Relaxed structures from a DFT study of a neutral Zn atom on Ga's site in clean GaAs(001)-β2(2×4)

They can include metastable forms and reference structures, such as a clean host or a free molecule. Learned potentials proposed many of the starting structures, and made any amorphous part.

A slab (As88Ga75H24Zn, net moment 1 μB), relaxed in r2SCAN+rVV10 with the first 56 atoms held:
188
Lattice="15.9741 0 0 0 15.9741 0 0 0 27.5" pbc="T T F"
H 0.833 0 6
H 3.16 0 6
H 7.154 0 6
H 8.82 0 6
H 11.147 0 6
H 15.141 0 6
H 3.16 3.994 6
H 4.827 3.994 6
H 7.154 3.994 6
H 11.147 3.994 6
H 12.814 3.994 6
H 15.141 3.994 6
H 0.833 7.987 6
H 3.16 7.987 6
H 7.154 7.987 6
H 8.82 7.987 6
H 11.147 7.987 6
H 15.141 7.987 6
H 3.16 11.981 6
H 4.827 11.981 6
H 7.154 11.981 6
H 11.147 11.981 6
H 12.814 11.981 6
H 15.141 11.981 6
As 1.997 0 6.994
As 5.99 0 6.994
As 9.984 0 6.994
As 13.977 0 6.994
As 1.997 3.994 6.994
As 5.99 3.994 6.994
As 9.984 3.994 6.994
As 13.977 3.994 6.994
As 1.997 7.987 6.994
As 5.99 7.987 6.994
As 9.984 7.987 6.994
As 13.977 7.987 6.994
As 1.997 11.981 6.994
As 5.99 11.981 6.994
As 9.984 11.981 6.994
As 13.977 11.981 6.994
Ga 1.997 1.997 8.406
Ga 5.99 1.997 8.406
Ga 9.984 1.997 8.406
Ga 13.977 1.997 8.406
Ga 1.997 5.99 8.406
Ga 5.99 5.99 8.406
Ga 9.984 5.99 8.406
Ga 13.977 5.99 8.406
Ga 1.997 9.984 8.406
Ga 5.99 9.984 8.406
Ga 9.984 9.984 8.406
Ga 13.977 9.984 8.406
Ga 1.997 13.977 8.406
Ga 5.99 13.977 8.406
Ga 9.984 13.977 8.406
Ga 13.977 13.977 8.406
As 0.019 2.016 9.819
As 4.007 1.963 9.826
As 8.013 2.021 9.826
As 12.001 1.958 9.82
As 0.019 5.97 9.809
As 4.015 6.025 9.806
As 8.004 5.964 9.806
As 11.999 6.03 9.809
As 4.006 9.947 9.824
As 12.001 9.944 9.818
As 0.019 10 9.819
As 8.012 10.005 9.824
As 0.019 13.96 9.809
As 4.014 14.015 9.803
As 8.003 13.955 9.804
As 12 14.019 9.807
Ga 0.082 3.999 11.242
Ga 4.038 4.008 11.199
Ga 12.02 4 11.187
Ga 0.039 7.978 11.234
Ga 8.039 7.971 11.222
Ga 0.08 11.986 11.237
Ga 4.027 11.995 11.188
Ga 8.083 11.994 11.246
Ga 12.025 11.987 11.178
Ga 0.039 15.97 11.234
Ga 8.04 15.96 11.223
Ga 8.085 4.006 11.257
Ga 4.078 7.972 11.277
Ga 12.073 7.981 11.284
Ga 4.079 15.961 11.276
Ga 12.074 15.969 11.283
As 2.064 4.027 12.635
As 6.048 3.993 12.598
As 10.077 4.024 12.647
As 14.028 4.012 12.588
As 10.042 7.953 12.648
As 2.06 12.013 12.633
As 6.041 11.98 12.582
As 10.076 12.012 12.634
As 14.027 11.999 12.585
As 10.044 15.943 12.648
As 6.069 0.001 12.669
As 2.051 7.949 12.653
As 6.069 7.98 12.669
As 14.055 7.965 12.697
As 2.052 15.945 12.651
As 14.055 15.96 12.698
Ga 2.095 2.017 14.001
Ga 9.989 2.003 14.01
Ga 14.028 2.048 14.034
Ga 2.082 9.998 13.99
Ga 6.051 10.013 14.034
Ga 10.009 9.996 13.99
Ga 14.029 10.03 14.023
Ga 6.053 13.944 14.034
Ga 6.085 2.024 14.059
Ga 14.029 5.937 14.105
Ga 2.001 5.968 14.142
Ga 6.087 5.959 14.059
Ga 10.079 5.977 14.147
Ga 14.031 13.929 14.095
Ga 1.991 13.961 14.129
Ga 10.104 13.961 14.13
As 0.107 2.047 15.362
As 11.988 2.046 15.372
As 4.067 2.059 15.435
As 0.1 10.031 15.36
As 4.053 10.029 15.427
As 8.042 10.041 15.432
As 11.99 10.02 15.366
As 4.052 13.927 15.442
As 8.046 13.918 15.449
As 8.054 2.09 15.459
As 4.065 5.924 15.451
As 8.055 5.896 15.479
As 12.101 5.954 15.603
As 15.967 5.951 15.601
As 15.964 13.942 15.595
As 12.104 13.951 15.599
Ga 4.046 0.011 16.74
Ga 8.055 0.025 16.711
Ga 4.044 7.98 16.74
Ga 8.054 7.969 16.712
Ga 12.263 0.126 16.832
Ga 15.797 0.123 16.817
Ga 12.26 8.1 16.832
Ga 15.794 8.107 16.819
Ga 4.104 11.975 16.944
Ga 12.179 3.871 17.008
Ga 15.891 3.868 16.989
Ga 4.139 3.988 16.993
Zn 8.019 3.988 17.023
Ga 12.182 11.858 16.973
Ga 15.877 11.859 16.974
Ga 7.992 11.976 16.955
As 1.953 0.017 18.079
As 6.051 0.02 18.074
As 10.132 0.029 18.084
As 1.95 7.997 18.08
As 6.05 7.971 18.075
As 10.131 7.991 18.084
As 14.04 0.704 18.42
As 2.068 3.98 18.392
As 10.076 3.983 18.43
As 14.034 8.698 18.419
As 2.061 11.967 18.374
As 10.03 11.969 18.391
As 14.048 3.226 18.484
As 6.064 3.982 18.526
As 14.03 11.223 18.481
As 6.043 11.97 18.491
Ga 2.637 6.129 19.446
Ga 9.462 6.101 19.44
Ga 2.637 14.114 19.425
Ga 9.443 14.127 19.425
Ga 2.655 1.854 19.475
Ga 9.444 1.886 19.47
Ga 2.654 9.843 19.455
Ga 9.422 9.834 19.455
Ga 6.019 6.172 19.734
Ga 6.035 9.758 19.726
Ga 6.038 14.19 19.708
Ga 6.017 1.801 19.751
As 7.972 1.242 21.239
As 4.079 6.742 21.241
As 7.98 6.717 21.217
As 7.973 9.225 21.242
As 4.087 14.683 21.225
As 7.983 14.708 21.218
As 4.086 1.214 21.265
As 4.093 9.248 21.25

A slab (As88Ga75H24Zn, net moment 1 μB), relaxed in r2SCAN+rVV10 with the first 56 atoms held:
188
Lattice="15.9741 0 0 0 15.9741 0 0 0 27.5" pbc="T T F"
H 0.833 0 6
H 3.16 0 6
H 7.154 0 6
H 8.82 0 6
H 11.147 0 6
H 15.141 0 6
H 3.16 3.994 6
H 4.827 3.994 6
H 7.154 3.994 6
H 11.147 3.994 6
H 12.814 3.994 6
H 15.141 3.994 6
H 0.833 7.987 6
H 3.16 7.987 6
H 7.154 7.987 6
H 8.82 7.987 6
H 11.147 7.987 6
H 15.141 7.987 6
H 3.16 11.981 6
H 4.827 11.981 6
H 7.154 11.981 6
H 11.147 11.981 6
H 12.814 11.981 6
H 15.141 11.981 6
As 1.997 0 6.994
As 5.99 0 6.994
As 9.984 0 6.994
As 13.977 0 6.994
As 1.997 3.994 6.994
As 5.99 3.994 6.994
As 9.984 3.994 6.994
As 13.977 3.994 6.994
As 1.997 7.987 6.994
As 5.99 7.987 6.994
As 9.984 7.987 6.994
As 13.977 7.987 6.994
As 1.997 11.981 6.994
As 5.99 11.981 6.994
As 9.984 11.981 6.994
As 13.977 11.981 6.994
Ga 1.997 1.997 8.406
Ga 5.99 1.997 8.406
Ga 9.984 1.997 8.406
Ga 13.977 1.997 8.406
Ga 1.997 5.99 8.406
Ga 5.99 5.99 8.406
Ga 9.984 5.99 8.406
Ga 13.977 5.99 8.406
Ga 1.997 9.984 8.406
Ga 5.99 9.984 8.406
Ga 9.984 9.984 8.406
Ga 13.977 9.984 8.406
Ga 1.997 13.977 8.406
Ga 5.99 13.977 8.406
Ga 9.984 13.977 8.406
Ga 13.977 13.977 8.406
As 0.019 2.021 9.821
As 4.008 1.96 9.828
As 8.011 2.021 9.826
As 12 1.952 9.822
As 0.019 5.966 9.813
As 4.016 6.033 9.807
As 8.004 5.961 9.81
As 11.999 6.037 9.813
As 4.009 9.945 9.828
As 12.001 9.938 9.824
As 0.019 10.008 9.823
As 8.014 10.008 9.831
As 8.005 13.942 9.809
As 0.02 13.954 9.811
As 4.017 14.024 9.806
As 11.999 14.023 9.812
Ga 0.096 3.998 11.239
Ga 4.035 4.011 11.186
Ga 8.096 4.003 11.247
Ga 12.034 4 11.174
Ga 0.043 7.981 11.227
Ga 8.057 7.97 11.222
Ga 0.102 11.988 11.238
Ga 4.047 11.999 11.179
Ga 12.037 11.987 11.174
Ga 0.045 15.969 11.222
Ga 8.047 15.956 11.212
Ga 4.096 7.974 11.278
Ga 12.087 7.981 11.292
Ga 8.109 11.988 11.256
Ga 4.094 15.965 11.278
Ga 12.087 15.968 11.287
As 2.071 4.032 12.642
As 6.05 3.994 12.588
As 10.083 4.015 12.636
As 14.038 4.012 12.586
As 2.061 7.957 12.65
As 2.084 12.027 12.631
As 6.059 11.979 12.589
As 14.042 12.004 12.586
As 2.059 15.953 12.648
As 10.054 7.945 12.67
As 6.087 7.982 12.68
As 14.067 7.969 12.711
As 10.099 12.003 12.653
As 10.045 15.935 12.652
As 6.085 15.971 12.679
As 14.067 15.958 12.703
Ga 2.093 2.02 13.994
Ga 6.064 2.031 14.041
Ga 10.025 2.005 13.991
Ga 14.04 2.048 14.024
Ga 6.065 5.952 14.043
Ga 2.123 10.011 13.971
Ga 6.082 10.015 14.042
Ga 10.067 9.989 14.017
Ga 14.044 10.04 14.024
Ga 6.071 13.939 14.039
Ga 10.131 5.946 14.138
Ga 14.023 5.933 14.103
Ga 1.999 5.977 14.131
Ga 14.046 13.927 14.097
Ga 2.015 13.972 14.12
Ga 10.124 13.957 14.133
As 0.142 10.071 15.337
As 4.064 2.05 15.437
As 12 2.013 15.373
As 0.111 2.064 15.37
As 8.058 2.055 15.443
As 4.078 10.036 15.435
As 8.075 10.032 15.446
As 12.041 10.016 15.409
As 4.059 5.937 15.453
As 8.061 5.925 15.458
As 4.069 13.928 15.451
As 8.067 13.91 15.461
As 12.112 5.924 15.61
As 15.966 5.962 15.604
As 0.014 13.972 15.591
As 12.121 13.954 15.614
Ga 4.056 0.006 16.745
Ga 8.077 0 16.741
Ga 4.05 7.99 16.741
Ga 12.293 0.116 16.841
Ga 15.805 0.142 16.823
Ga 8.055 7.981 16.757
Zn 12.111 8.029 16.779
Ga 15.898 8.138 16.782
Ga 12.193 3.855 16.962
Ga 15.875 3.881 16.991
Ga 4.112 3.99 16.96
Ga 8.008 3.989 16.974
Ga 12.166 11.873 16.983
Ga 15.954 11.898 16.955
Ga 4.134 11.979 16.952
Ga 8.019 11.965 16.971
As 1.965 0.025 18.091
As 6.065 0.004 18.082
As 10.157 0.013 18.103
As 1.977 8.011 18.114
As 6.042 7.988 18.09
As 10.108 7.985 18.129
As 13.997 8.866 18.146
As 14.054 0.709 18.44
As 2.068 3.98 18.397
As 10.039 3.985 18.418
As 14.088 11.288 18.448
As 2.099 11.983 18.396
As 10.04 11.951 18.437
As 14.029 3.234 18.493
As 6.051 3.985 18.511
As 6.066 11.969 18.512
Ga 2.663 14.135 19.444
Ga 2.676 1.859 19.477
Ga 9.439 1.857 19.476
Ga 2.644 6.118 19.452
Ga 9.403 6.127 19.469
Ga 9.399 9.815 19.499
Ga 2.676 9.862 19.483
Ga 9.461 14.117 19.453
Ga 6.06 1.779 19.747
Ga 6.038 6.196 19.741
Ga 6.061 14.186 19.729
Ga 6.047 9.762 19.756
As 4.086 6.723 21.248
As 4.114 14.711 21.243
As 8.002 14.706 21.246
As 4.122 1.243 21.267
As 7.995 1.239 21.267
As 7.959 6.712 21.282
As 4.103 9.233 21.276
As 7.958 9.221 21.304

A slab (As88Ga75H24Zn, net moment 1 μB), relaxed in r2SCAN+rVV10 with the first 56 atoms held:
188
Lattice="15.9741 0 0 0 15.9741 0 0 0 27.5" pbc="T T F"
H 0.833 0 6
H 3.16 0 6
H 7.154 0 6
H 8.82 0 6
H 11.147 0 6
H 15.141 0 6
H 3.16 3.994 6
H 4.827 3.994 6
H 7.154 3.994 6
H 11.147 3.994 6
H 12.814 3.994 6
H 15.141 3.994 6
H 0.833 7.987 6
H 3.16 7.987 6
H 7.154 7.987 6
H 8.82 7.987 6
H 11.147 7.987 6
H 15.141 7.987 6
H 3.16 11.981 6
H 4.827 11.981 6
H 7.154 11.981 6
H 11.147 11.981 6
H 12.814 11.981 6
H 15.141 11.981 6
As 1.997 0 6.994
As 5.99 0 6.994
As 9.984 0 6.994
As 13.977 0 6.994
As 1.997 3.994 6.994
As 5.99 3.994 6.994
As 9.984 3.994 6.994
As 13.977 3.994 6.994
As 1.997 7.987 6.994
As 5.99 7.987 6.994
As 9.984 7.987 6.994
As 13.977 7.987 6.994
As 1.997 11.981 6.994
As 5.99 11.981 6.994
As 9.984 11.981 6.994
As 13.977 11.981 6.994
Ga 1.997 1.997 8.406
Ga 5.99 1.997 8.406
Ga 9.984 1.997 8.406
Ga 13.977 1.997 8.406
Ga 1.997 5.99 8.406
Ga 5.99 5.99 8.406
Ga 9.984 5.99 8.406
Ga 13.977 5.99 8.406
Ga 1.997 9.984 8.406
Ga 5.99 9.984 8.406
Ga 9.984 9.984 8.406
Ga 13.977 9.984 8.406
Ga 1.997 13.977 8.406
Ga 5.99 13.977 8.406
Ga 9.984 13.977 8.406
Ga 13.977 13.977 8.406
As 0.019 2.021 9.823
As 4.009 1.957 9.828
As 8.014 2.028 9.831
As 12.001 1.954 9.824
As 0.019 5.963 9.813
As 4.016 6.032 9.808
As 8.004 5.959 9.809
As 11.999 6.036 9.813
As 4.008 9.941 9.828
As 12.001 9.939 9.822
As 0.019 10.006 9.822
As 8.012 10.014 9.827
As 0.02 13.949 9.811
As 4.017 14.016 9.807
As 8.004 13.951 9.809
As 11.999 14.023 9.812
Ga 0.095 3.998 11.245
Ga 4.043 4.009 11.185
Ga 12.034 4.001 11.179
Ga 0.043 7.978 11.222
Ga 8.044 7.974 11.209
Ga 0.096 11.983 11.241
Ga 4.039 11.992 11.183
Ga 8.1 11.997 11.25
Ga 12.034 11.987 11.173
Ga 0.05 15.965 11.219
Ga 8.055 15.964 11.216
Ga 8.11 4.008 11.259
Ga 4.091 7.971 11.281
Ga 12.087 7.981 11.288
Ga 4.102 15.958 11.274
Ga 12.09 15.969 11.287
As 2.078 4.026 12.639
As 6.058 3.994 12.59
As 14.036 4.012 12.595
As 10.04 7.963 12.647
As 2.075 12.004 12.637
As 6.054 11.98 12.588
As 10.089 12.017 12.642
As 14.035 11.996 12.588
As 2.067 15.931 12.641
As 6.091 -0.001 12.681
As 10.097 4.034 12.658
As 2.054 7.949 12.652
As 6.083 7.982 12.68
As 14.069 7.964 12.705
As 10.054 15.949 12.66
As 14.073 15.953 12.7
Ga 2.123 2.002 13.971
Ga 6.085 2.033 14.045
Ga 10.07 2.017 14.012
Ga 14.039 2.04 14.025
Ga 6.07 5.952 14.045
Ga 2.091 9.992 13.992
Ga 6.063 10.015 14.04
Ga 10.024 10.003 13.991
Ga 14.038 10.028 14.024
Ga 6.072 13.941 14.038
Ga 14.018 5.937 14.109
Ga 2 5.969 14.131
Ga 10.136 5.996 14.138
Ga 2.013 13.95 14.12
Ga 14.044 13.924 14.094
Ga 10.124 13.962 14.131
As 0.14 2.019 15.337
As 4.08 2.044 15.436
As 8.081 2.066 15.448
As 12.038 2.051 15.41
As 0.11 10.02 15.369
As 4.062 10.029 15.435
As 8.057 10.041 15.442
As 11.998 10.033 15.374
As 4.069 13.919 15.448
As 4.062 5.934 15.454
As 8.067 5.926 15.462
As 8.068 13.919 15.461
As 15.969 5.946 15.604
As 12.109 5.977 15.62
As 0.011 13.913 15.59
As 12.12 13.939 15.613
Ga 8.083 0.01 16.743
Ga 4.049 7.987 16.747
Ga 8.071 7.987 16.745
Ga 4.071 15.971 16.739
Ga 12.255 0.108 16.828
Ga 15.863 0.09 16.788
Ga 12.275 8.112 16.818
Ga 15.788 8.1 16.826
Ga 0.04 3.848 16.953
Zn 11.969 3.939 16.968
Ga 4.124 3.986 16.956
Ga 8.001 3.993 16.991
Ga 15.885 11.842 16.983
Ga 12.206 11.856 16.981
Ga 4.114 11.971 16.952
Ga 8.013 11.975 16.968
As 6.071 0 18.085
As 10.15 0.032 18.131
As 1.953 8.002 18.087
As 6.056 7.99 18.084
As 10.146 7.995 18.113
As 1.986 15.971 18.09
As 14.001 3.083 18.163
As 14.09 0.651 18.387
As 2.101 3.972 18.421
As 14.034 8.691 18.432
As 2.076 11.959 18.393
As 10.049 11.968 18.408
As 6.045 3.984 18.521
As 9.993 3.995 18.475
As 14.044 11.216 18.498
As 6.055 11.968 18.501
Ga 2.649 6.146 19.447
Ga 2.663 14.098 19.445
Ga 2.679 1.831 19.479
Ga 9.402 1.866 19.513
Ga 9.412 6.145 19.482
Ga 2.668 9.837 19.472
Ga 9.432 9.843 19.478
Ga 9.458 14.113 19.453
Ga 6.049 6.204 19.739
Ga 6.047 9.769 19.745
Ga 6.057 14.175 19.726
Ga 6.052 1.771 19.754
As 4.098 6.721 21.247
As 4.111 14.692 21.243
As 7.993 14.678 21.25
As 4.114 1.225 21.273
As 7.97 1.21 21.295
As 7.972 6.756 21.276
As 4.108 9.228 21.266
As 7.978 9.261 21.274

A slab (As88Ga75H24Zn, net moment 1 μB), relaxed in r2SCAN+rVV10 with the first 56 atoms held:
188
Lattice="15.9741 0 0 0 15.9741 0 0 0 27.5" pbc="T T F"
H 0.833 0 6
H 3.16 0 6
H 7.154 0 6
H 8.82 0 6
H 11.147 0 6
H 15.141 0 6
H 3.16 3.994 6
H 4.827 3.994 6
H 7.154 3.994 6
H 11.147 3.994 6
H 12.814 3.994 6
H 15.141 3.994 6
H 0.833 7.987 6
H 3.16 7.987 6
H 7.154 7.987 6
H 8.82 7.987 6
H 11.147 7.987 6
H 15.141 7.987 6
H 3.16 11.981 6
H 4.827 11.981 6
H 7.154 11.981 6
H 11.147 11.981 6
H 12.814 11.981 6
H 15.141 11.981 6
As 1.997 0 6.994
As 5.99 0 6.994
As 9.984 0 6.994
As 13.977 0 6.994
As 1.997 3.994 6.994
As 5.99 3.994 6.994
As 9.984 3.994 6.994
As 13.977 3.994 6.994
As 1.997 7.987 6.994
As 5.99 7.987 6.994
As 9.984 7.987 6.994
As 13.977 7.987 6.994
As 1.997 11.981 6.994
As 5.99 11.981 6.994
As 9.984 11.981 6.994
As 13.977 11.981 6.994
Ga 1.997 1.997 8.406
Ga 5.99 1.997 8.406
Ga 9.984 1.997 8.406
Ga 13.977 1.997 8.406
Ga 1.997 5.99 8.406
Ga 5.99 5.99 8.406
Ga 9.984 5.99 8.406
Ga 13.977 5.99 8.406
Ga 1.997 9.984 8.406
Ga 5.99 9.984 8.406
Ga 9.984 9.984 8.406
Ga 13.977 9.984 8.406
Ga 1.997 13.977 8.406
Ga 5.99 13.977 8.406
Ga 9.984 13.977 8.406
Ga 13.977 13.977 8.406
As 0.018 2.019 9.82
As 4.003 1.962 9.82
As 8.016 2.02 9.82
As 12 1.959 9.82
As 0.02 5.973 9.81
As 4.015 6.026 9.809
As 8.004 5.968 9.808
As 12 6.032 9.81
As 4.004 9.947 9.821
As 12.001 9.941 9.82
As 0.019 9.999 9.82
As 8.015 10.006 9.821
As 0.019 13.957 9.809
As 4.013 14.014 9.805
As 8.003 13.954 9.805
As 11.999 14.021 9.809
Ga 0.089 4.001 11.243
Ga 4.053 4.001 11.199
Ga 12.02 4.002 11.185
Ga 0.048 7.979 11.238
Ga 8.01 7.979 11.23
Ga 0.084 11.985 11.237
Ga 4.03 11.993 11.187
Ga 8.081 11.992 11.243
Ga 12.026 11.986 11.177
Ga 0.041 15.97 11.229
Ga 8.034 15.963 11.216
Ga 8.055 4.001 11.254
Ga 4.1 7.978 11.284
Ga 12.066 7.979 11.291
Ga 4.078 15.964 11.272
Ga 12.074 15.971 11.285
As 2.069 4.037 12.635
As 6.042 4.016 12.594
As 10.067 4.036 12.632
As 14.029 4.016 12.585
As 2.062 12.009 12.635
As 6.042 11.983 12.586
As 10.076 12.008 12.633
As 14.029 11.998 12.585
As 10.037 15.946 12.65
As 2.059 7.944 12.654
As 10.03 7.945 12.652
As 6.07 7.963 12.683
As 14.057 7.967 12.696
As 2.05 15.946 12.651
As 6.069 15.973 12.672
As 14.057 15.959 12.697
Ga 2.089 2.024 13.99
Ga 10.008 2.023 13.989
Ga 14.036 2.05 14.026
Ga 6.048 2.052 14.01
Zn 6.047 5.953 14.04
Ga 2.089 9.992 13.991
Ga 6.049 9.995 14.008
Ga 10.009 9.99 13.989
Ga 14.036 10.029 14.024
Ga 6.05 13.943 14.029
Ga 14.037 5.94 14.101
Ga 14.038 13.927 14.093
Ga 1.993 13.96 14.125
Ga 10.108 13.958 14.123
Ga 2.005 5.97 14.163
Ga 10.093 5.969 14.159
As 11.992 2.04 15.365
As 0.106 2.051 15.365
As 4.058 2.059 15.429
As 8.04 2.067 15.428
As 4.066 5.933 15.437
As 8.034 5.925 15.434
As 0.106 10.031 15.364
As 4.06 10.021 15.429
As 8.039 10.029 15.427
As 11.993 10.02 15.365
As 4.052 13.923 15.444
As 8.049 13.915 15.443
As 12.114 5.959 15.603
As 15.96 5.955 15.606
As 12.108 13.947 15.596
As 15.968 13.943 15.598
Ga 4.039 0.011 16.73
Ga 8.059 0.01 16.721
Ga 4.022 7.963 16.736
Ga 8.071 7.962 16.724
Ga 12.276 0.121 16.823
Ga 15.797 0.125 16.816
Ga 12.277 8.105 16.831
Ga 15.792 8.11 16.825
Ga 4.086 4.016 16.948
Ga 4.104 11.966 16.943
Ga 7.996 11.966 16.949
Ga 12.193 3.872 16.98
Ga 15.878 3.874 16.988
Ga 8.012 4.016 16.953
Ga 12.191 11.856 16.971
Ga 15.882 11.859 16.978
As 1.953 0.017 18.083
As 6.051 0.004 18.063
As 10.142 0.017 18.08
As 1.94 8.005 18.102
As 6.05 7.987 18.059
As 10.15 8.005 18.097
As 14.039 0.701 18.423
As 2.056 3.978 18.407
As 10.044 3.98 18.407
As 14.037 8.704 18.427
As 2.068 11.966 18.386
As 10.034 11.967 18.388
As 14.033 3.226 18.49
As 6.048 3.986 18.487
As 14.034 11.229 18.485
As 6.049 11.967 18.49
Ga 2.638 6.131 19.444
Ga 9.457 6.132 19.442
Ga 2.648 14.117 19.427
Ga 9.451 14.118 19.428
Ga 2.659 1.855 19.47
Ga 9.439 1.856 19.469
Ga 2.659 9.842 19.472
Ga 9.437 9.842 19.47
Ga 6.05 1.785 19.726
Ga 6.05 6.198 19.71
Ga 6.049 9.757 19.726
Ga 6.051 14.182 19.707
As 4.115 1.234 21.248
As 7.984 1.235 21.248
As 4.106 6.721 21.229
As 7.992 6.721 21.23
As 4.106 14.702 21.221
As 7.994 14.703 21.222
As 4.115 9.229 21.252
As 7.984 9.229 21.253

A slab (As88Ga75H24Zn, net moment 1 μB), relaxed in r2SCAN+rVV10 with the first 56 atoms held:
188
Lattice="15.9741 0 0 0 15.9741 0 0 0 27.5" pbc="T T F"
H 0.833 0 6
H 3.16 0 6
H 7.154 0 6
H 8.82 0 6
H 11.147 0 6
H 15.141 0 6
H 3.16 3.994 6
H 4.827 3.994 6
H 7.154 3.994 6
H 11.147 3.994 6
H 12.814 3.994 6
H 15.141 3.994 6
H 0.833 7.987 6
H 3.16 7.987 6
H 7.154 7.987 6
H 8.82 7.987 6
H 11.147 7.987 6
H 15.141 7.987 6
H 3.16 11.981 6
H 4.827 11.981 6
H 7.154 11.981 6
H 11.147 11.981 6
H 12.814 11.981 6
H 15.141 11.981 6
As 1.997 0 6.994
As 5.99 0 6.994
As 9.984 0 6.994
As 13.977 0 6.994
As 1.997 3.994 6.994
As 5.99 3.994 6.994
As 9.984 3.994 6.994
As 13.977 3.994 6.994
As 1.997 7.987 6.994
As 5.99 7.987 6.994
As 9.984 7.987 6.994
As 13.977 7.987 6.994
As 1.997 11.981 6.994
As 5.99 11.981 6.994
As 9.984 11.981 6.994
As 13.977 11.981 6.994
Ga 1.997 1.997 8.406
Ga 5.99 1.997 8.406
Ga 9.984 1.997 8.406
Ga 13.977 1.997 8.406
Ga 1.997 5.99 8.406
Ga 5.99 5.99 8.406
Ga 9.984 5.99 8.406
Ga 13.977 5.99 8.406
Ga 1.997 9.984 8.406
Ga 5.99 9.984 8.406
Ga 9.984 9.984 8.406
Ga 13.977 9.984 8.406
Ga 1.997 13.977 8.406
Ga 5.99 13.977 8.406
Ga 9.984 13.977 8.406
Ga 13.977 13.977 8.406
As 0.018 2.019 9.818
As 4.006 1.958 9.826
As 8.011 2.018 9.824
As 12 1.956 9.819
As 0.019 5.974 9.808
As 4.014 6.035 9.806
As 7.999 5.966 9.799
As 12.002 6.037 9.804
As 4.008 9.949 9.827
As 12.001 9.945 9.822
As 0.02 10.004 9.819
As 8.015 10.002 9.831
As 0.02 13.959 9.809
As 4.016 14.014 9.807
As 8.002 13.955 9.804
As 12.003 14.022 9.806
Ga 0.081 4.004 11.236
Ga 4.029 4.011 11.186
Ga 8.085 4.009 11.242
Ga 12.024 4.005 11.171
Ga 0.032 7.983 11.233
Ga 8.065 7.961 11.23
Ga 0.078 11.987 11.24
Ga 4.037 11.995 11.196
Ga 12.008 11.994 11.185
Ga 0.037 15.971 11.228
Ga 8.041 15.96 11.22
Ga 4.086 7.976 11.283
Ga 12.052 7.976 11.291
Ga 8.105 11.992 11.257
Ga 4.082 15.961 11.279
Ga 12.074 15.969 11.282
As 2.06 4.031 12.633
As 6.043 3.998 12.584
As 10.076 4.024 12.631
As 14.025 4.02 12.583
As 2.049 7.959 12.65
As 2.062 12.016 12.633
As 6.052 11.974 12.59
As 10.087 11.997 12.646
As 14.025 11.996 12.586
As 6.081 7.996 12.674
As 10.042 7.972 12.658
As 14.049 7.983 12.695
As 2.049 15.943 12.651
As 10.039 15.946 12.652
As 6.073 15.97 12.676
As 14.056 15.958 12.697
Ga 2.082 2.017 13.988
Ga 6.053 2.033 14.035
Ga 10.016 2.015 13.983
Ga 14.033 2.051 14.017
Ga 6.056 5.964 14.034
Ga 2.078 10.003 13.994
Zn 9.988 9.989 13.982
Ga 14.017 10.037 14.048
Ga 6.061 13.936 14.04
Ga 1.988 5.978 14.129
Ga 10.107 5.989 14.097
Ga 14.029 5.953 14.09
Ga 6.062 10.018 14.069
Ga 10.113 13.943 14.105
Ga 14.033 13.924 14.093
Ga 1.989 13.96 14.131
As 11.97 10.04 15.343
As 11.993 2.041 15.363
As 0.102 2.052 15.362
As 4.053 2.05 15.429
As 8.048 2.06 15.431
As 4.051 5.941 15.444
As 8.056 5.944 15.443
As 0.104 10.041 15.366
As 4.045 10.038 15.433
As 8.059 10.058 15.427
As 4.053 13.923 15.446
As 8.059 13.909 15.449
As 12.1 5.977 15.593
As 15.961 5.963 15.597
As 12.106 13.946 15.598
As 15.964 13.944 15.601
Ga 4.039 0.003 16.738
Ga 8.063 -0.001 16.725
Ga 4.034 7.994 16.743
Ga 8.044 8.019 16.721
Ga 12.279 0.12 16.819
Ga 15.791 0.127 16.816
Ga 12.282 8.14 16.806
Ga 15.791 8.118 16.821
Ga 4.104 3.994 16.95
Ga 12.192 3.885 16.962
Ga 15.876 3.88 16.975
Ga 7.998 4.002 16.952
Ga 12.217 11.839 16.959
Ga 15.878 11.862 16.987
Ga 4.104 11.976 16.959
Ga 7.983 11.956 16.959
As 1.949 0.017 18.084
As 6.051 0.002 18.068
As 10.146 0.016 18.083
As 1.947 8.004 18.092
As 6.043 7.985 18.077
As 10.142 8.014 18.07
As 14.037 0.716 18.423
As 2.063 3.985 18.386
As 10.037 3.991 18.387
As 14.04 8.702 18.429
As 2.065 11.973 18.396
As 10.041 11.97 18.383
As 14.031 3.242 18.481
As 6.048 3.989 18.494
As 14.045 11.229 18.507
As 6.043 11.978 18.511
Ga 2.641 6.131 19.439
Ga 9.449 6.146 19.42
Ga 2.645 14.123 19.439
Ga 9.45 14.112 19.428
Ga 2.662 1.86 19.46
Ga 9.433 1.861 19.455
Ga 2.66 9.844 19.471
Ga 9.43 9.849 19.455
Ga 6.048 1.782 19.728
Ga 6.039 6.198 19.725
Ga 6.039 9.764 19.738
Ga 6.043 14.189 19.725
As 7.986 1.247 21.245
As 4.109 1.253 21.249
As 4.092 6.717 21.238
As 7.994 6.723 21.222
As 7.983 9.23 21.247
As 4.098 14.721 21.233
As 7.996 14.713 21.224
As 4.103 9.225 21.26
